Relaxed surfaces of Nb2CCl2 (P-3m1)

Miller indices refer to the conventional cell with roughly a = 3.3 Å, c = 9.7 Å. A slab's termination, or an adsorbate's site, needn't be the most stable one. Unless it was free, the lattice is the bulk crystal's, which may come from another functional.

A (0001) slab (1 C, 2 Cl and 2 Nb atoms), relaxed in r2SCAN:
5
Lattice="3.3809 0 0 -1.6904 2.9279 0 0 0 20.343" pbc="T T F"
Cl 0 1.952 7.374
Nb 1.69 0.976 9.161
C 0 0 10.171
Nb 0 1.952 11.182
Cl 1.69 0.976 12.969

A (0001) slab with H added as an adsorbate (4 C, 8 Cl, 1 H and 8 Nb atoms), relaxed in r2SCAN with the first 12 atoms held:
21
Lattice="6.7618 0 0 -3.3809 5.8559 0 0 0 20.343" pbc="T T F"
Cl 0 1.952 6.124
Cl 3.381 1.952 6.124
Cl -1.69 4.88 6.124
Cl 1.69 4.88 6.124
Nb 1.69 0.976 7.911
Nb 5.071 0.976 7.911
Nb 0 3.904 7.911
Nb 3.381 3.904 7.911
C 0 0 8.921
C 3.381 0 8.921
C -1.69 2.928 8.921
C 1.69 2.928 8.921
Nb 3.381 1.938 9.932
Nb -1.679 4.887 9.932
Nb 1.679 4.887 9.932
Nb 0 1.952 10.121
Cl 1.832 0.894 11.734
Cl 4.93 0.894 11.734
Cl 3.381 3.904 11.727
Cl 0 4.067 11.734
H 0 1.952 11.8

A (0001) slab with H added as an adsorbate (4 C, 8 Cl, 1 H and 8 Nb atoms), relaxed in r2SCAN with the first 12 atoms held:
21
Lattice="6.7618 0 0 -3.3809 5.8559 0 0 0 20.343" pbc="T T F"
Cl 0 1.952 6.124
Cl 3.381 1.952 6.124
Cl -1.69 4.88 6.124
Cl 1.69 4.88 6.124
Nb 1.69 0.976 7.911
Nb 5.071 0.976 7.911
Nb 0 3.904 7.911
Nb 3.381 3.904 7.911
C 0 0 8.921
C 3.381 0 8.921
C -1.69 2.928 8.921
C 1.69 2.928 8.921
Nb -0.011 1.959 9.915
Nb 3.392 1.955 9.912
Nb -1.688 4.868 9.912
Nb 1.688 4.882 9.946
Cl 5.072 0.969 11.726
Cl 0.006 3.909 11.721
Cl 3.374 3.912 11.738
H -2.534 5.821 13.554
Cl 1.65 0.911 13.878

A (0001) slab with H added as an adsorbate (4 C, 8 Cl, 1 H and 8 Nb atoms), relaxed in r2SCAN with the first 12 atoms held:
21
Lattice="6.7618 0 0 -3.3809 5.8559 0 0 0 20.343" pbc="T T F"
Cl 0 1.952 6.124
Cl 3.381 1.952 6.124
Cl -1.69 4.88 6.124
Cl 1.69 4.88 6.124
Nb 1.69 0.976 7.911
Nb 5.071 0.976 7.911
Nb 0 3.904 7.911
Nb 3.381 3.904 7.911
C 0 0 8.921
C 3.381 0 8.921
C -1.69 2.928 8.921
C 1.69 2.928 8.921
Nb 0 2.015 9.95
Nb -1.636 4.848 9.95
Nb 1.635 4.848 9.95
Nb 3.381 1.952 9.951
H -0.001 0 10.146
Cl 1.714 0.99 11.753
Cl 5.047 0.99 11.753
Cl 0 3.904 11.769
Cl 3.38 3.876 11.753

A (0001) slab with S added as an adsorbate (4 C, 8 Cl, 8 Nb and 1 S atoms), relaxed in r2SCAN with the first 12 atoms held:
21
Lattice="6.7618 0 0 -3.3809 5.8559 0 0 0 20.343" pbc="T T F"
Cl 0 1.952 6.124
Cl 3.381 1.952 6.124
Cl -1.69 4.88 6.124
Cl 1.69 4.88 6.124
Nb 1.69 0.976 7.911
Nb 5.071 0.976 7.911
Nb 0 3.904 7.911
Nb 3.381 3.904 7.911
C 0 0 8.921
C 3.381 0 8.921
C -1.69 2.928 8.921
C 1.69 2.928 8.921
Nb -0.018 1.962 9.921
Nb 3.398 1.962 9.921
Nb -1.691 4.86 9.921
Nb 1.69 4.88 9.937
Cl 1.69 0.976 11.72
Cl 5.071 0.977 11.708
Cl -0.001 3.903 11.708
Cl 3.381 3.903 11.708
S 1.689 0.975 13.762

A (0001) slab (1 C, 2 Cl and 2 Nb atoms), relaxed in RPBE:
5
Lattice="3.3809 0 0 -1.6904 2.9279 0 0 0 20.3907" pbc="T T F"
Cl 0 1.952 7.343
Nb 1.69 0.976 9.159
C 0 0 10.195
Nb 0 1.952 11.231
Cl 1.69 0.976 13.047

A (0001) slab with N added as an adsorbate (3 C, 6 Cl, 1 N and 6 Nb atoms), relaxed in RPBE with the first 9 atoms held:
16
Lattice="0 5.8559 0 -5.0713 2.9279 0 0 0 20.3907" pbc="T T F"
Cl -3.381 1.952 6.093
Cl 0 1.952 6.093
Cl -1.69 4.88 6.093
Nb -1.69 0.976 7.909
Nb -3.381 3.904 7.909
Nb 0 3.904 7.909
C 0 0 8.945
C -1.69 2.928 8.945
C -3.381 5.856 8.945
Nb -3.38 2.068 10.062
Nb -4.97 4.823 10.062
Nb -1.792 4.821 10.062
N -3.38 3.904 11.261
Cl -1.691 0.977 11.795
Cl 0 3.903 11.795
Cl -3.378 3.906 13.037

A (0001) slab with N added as an adsorbate (3 C, 6 Cl, 1 N and 6 Nb atoms), relaxed in RPBE with the first 9 atoms held:
16
Lattice="0 5.8559 0 -5.0713 2.9279 0 0 0 20.3907" pbc="T T F"
Cl -3.381 1.952 6.093
Cl 0 1.952 6.093
Cl -1.69 4.88 6.093
Nb -1.69 0.976 7.909
Nb -3.381 3.904 7.909
Nb 0 3.904 7.909
C 0 0 8.945
C -1.69 2.928 8.945
C -3.381 5.856 8.945
Nb -3.297 1.903 10.158
Nb 0 2.049 10.158
Nb -1.774 4.831 10.158
N 0 0 10.349
Cl -1.861 1.075 12.039
Cl 0 3.707 12.039
Cl -3.21 4.003 12.039

A (0001) slab (3 C, 6 Cl and 6 Nb atoms), relaxed in RPBE with the first 9 atoms held:
15
Lattice="0 5.8559 0 -5.0713 2.9279 0 0 0 20.3907" pbc="T T F"
Cl -3.381 1.952 6.093
Cl 0 1.952 6.093
Cl -1.69 4.88 6.093
Nb -1.69 0.976 7.909
Nb -3.381 3.904 7.909
Nb 0 3.904 7.909
C 0 0 8.945
C -1.69 2.928 8.945
C -3.381 5.856 8.945
Nb -3.381 1.952 10.011
Nb 0 1.952 10.011
Nb -1.69 4.88 10.011
Cl -1.69 0.976 11.816
Cl -3.381 3.904 11.818
Cl 0 3.904 11.816

A (0001) slab with H added as an adsorbate (3 C, 6 Cl, 1 H and 6 Nb atoms), relaxed in RPBE with the first 9 atoms held:
16
Lattice="0 5.8559 0 -5.0713 2.9279 0 0 0 20.3907" pbc="T T F"
Cl -3.381 1.952 6.093
Cl 0 1.952 6.093
Cl -1.69 4.88 6.093
Nb -1.69 0.976 7.909
Nb -3.381 3.904 7.909
Nb 0 3.904 7.909
C 0 0 8.945
C -1.69 2.928 8.945
C -3.381 5.856 8.945
Nb -3.381 1.952 9.987
Nb -1.69 4.88 9.987
Nb 0 1.952 10.126
H 0 1.952 11.83
Cl -3.169 3.782 11.814
Cl 0 4.149 11.814
Cl -1.902 6.709 11.814

A (0001) slab with H added as an adsorbate (3 C, 6 Cl, 1 H and 6 Nb atoms), relaxed in RPBE with the first 9 atoms held:
16
Lattice="0 5.8559 0 -5.0713 2.9279 0 0 0 20.3907" pbc="T T F"
Cl -3.381 1.952 6.093
Cl 0 1.952 6.093
Cl -1.69 4.88 6.093
Nb -1.69 0.976 7.909
Nb -3.381 3.904 7.909
Nb 0 3.904 7.909
C 0 0 8.945
C -1.69 2.928 8.945
C -3.381 5.856 8.945
Nb -0.01 1.933 9.985
Nb -3.378 1.95 9.975
Nb -1.679 4.898 9.985
Cl -1.764 1.019 11.83
Cl -3.576 3.857 12.179
Cl -0.057 4.096 12.179
H -4.415 2.549 12.403

A (0001) slab with H added as an adsorbate (3 C, 6 Cl, 1 H and 6 Nb atoms), relaxed in RPBE with the first 9 atoms held:
16
Lattice="0 5.8559 0 -5.0713 2.9279 0 0 0 20.3907" pbc="T T F"
Cl -3.381 1.952 6.093
Cl 0 1.952 6.093
Cl -1.69 4.88 6.093
Nb -1.69 0.976 7.909
Nb -3.381 3.904 7.909
Nb 0 3.904 7.909
C 0 0 8.945
C -1.69 2.928 8.945
C -3.381 5.856 8.945
Nb -3.353 1.936 9.987
Nb -0.028 1.936 9.986
Nb -1.69 4.912 9.986
Cl -3.381 3.903 11.8
Cl 0 3.904 11.8
H -0.591 0.341 15.009
Cl -1.654 0.955 15.403

A (0001) slab with H added as an adsorbate (3 C, 6 Cl, 1 H and 6 Nb atoms), relaxed in RPBE with the first 9 atoms held:
16
Lattice="0 5.8559 0 -5.0713 2.9279 0 0 0 20.3907" pbc="T T F"
Cl -3.381 1.952 6.093
Cl 0 1.952 6.093
Cl -1.69 4.88 6.093
Nb -1.69 0.976 7.909
Nb -3.381 3.904 7.909
Nb 0 3.904 7.909
C 0 0 8.945
C -1.69 2.928 8.945
C -3.381 5.856 8.945
Nb -3.317 1.915 10.046
Nb 0 2.026 10.046
Nb -1.754 4.843 10.046
H 0 0 10.227
Cl -1.711 0.988 11.885
Cl -3.36 3.916 11.885
Cl 0 3.88 11.885

A (0001) slab with CO added as an adsorbate (4 C, 6 Cl, 6 Nb and 1 O atoms), relaxed in RPBE with the first 9 atoms held:
17
Lattice="0 5.8559 0 -5.0713 2.9279 0 0 0 20.3907" pbc="T T F"
Cl -3.381 1.952 6.093
Cl 0 1.952 6.093
Cl -1.69 4.88 6.093
Nb -1.69 0.976 7.909
Nb -3.381 3.904 7.909
Nb 0 3.904 7.909
C 0 0 8.945
C -1.69 2.928 8.945
C -3.381 5.856 8.945
Nb -3.381 1.952 10.013
Nb 0 1.952 10.013
Nb -1.69 4.88 10.013
Cl -1.691 0.976 11.819
Cl -3.381 3.904 11.819
Cl 0 3.904 11.818
O -0.021 1.939 15.717
C -4.873 3.813 16.091

A (0001) slab (2 C, 4 Cl and 4 Nb atoms), relaxed in r2SCAN+rVV10:
10
Lattice="3.3809 0 0 -1.6904 2.9279 0 0 0 28.9472" pbc="T T F"
Cl 0 1.952 7.366
Nb 1.69 0.976 9.147
C 0 0 10.156
Nb 0 1.952 11.167
Cl 1.69 0.976 12.947
Cl 0 1.952 16.001
Nb 1.69 0.976 17.781
C 0 0 18.791
Nb 0 1.952 19.8
Cl 1.69 0.976 21.582
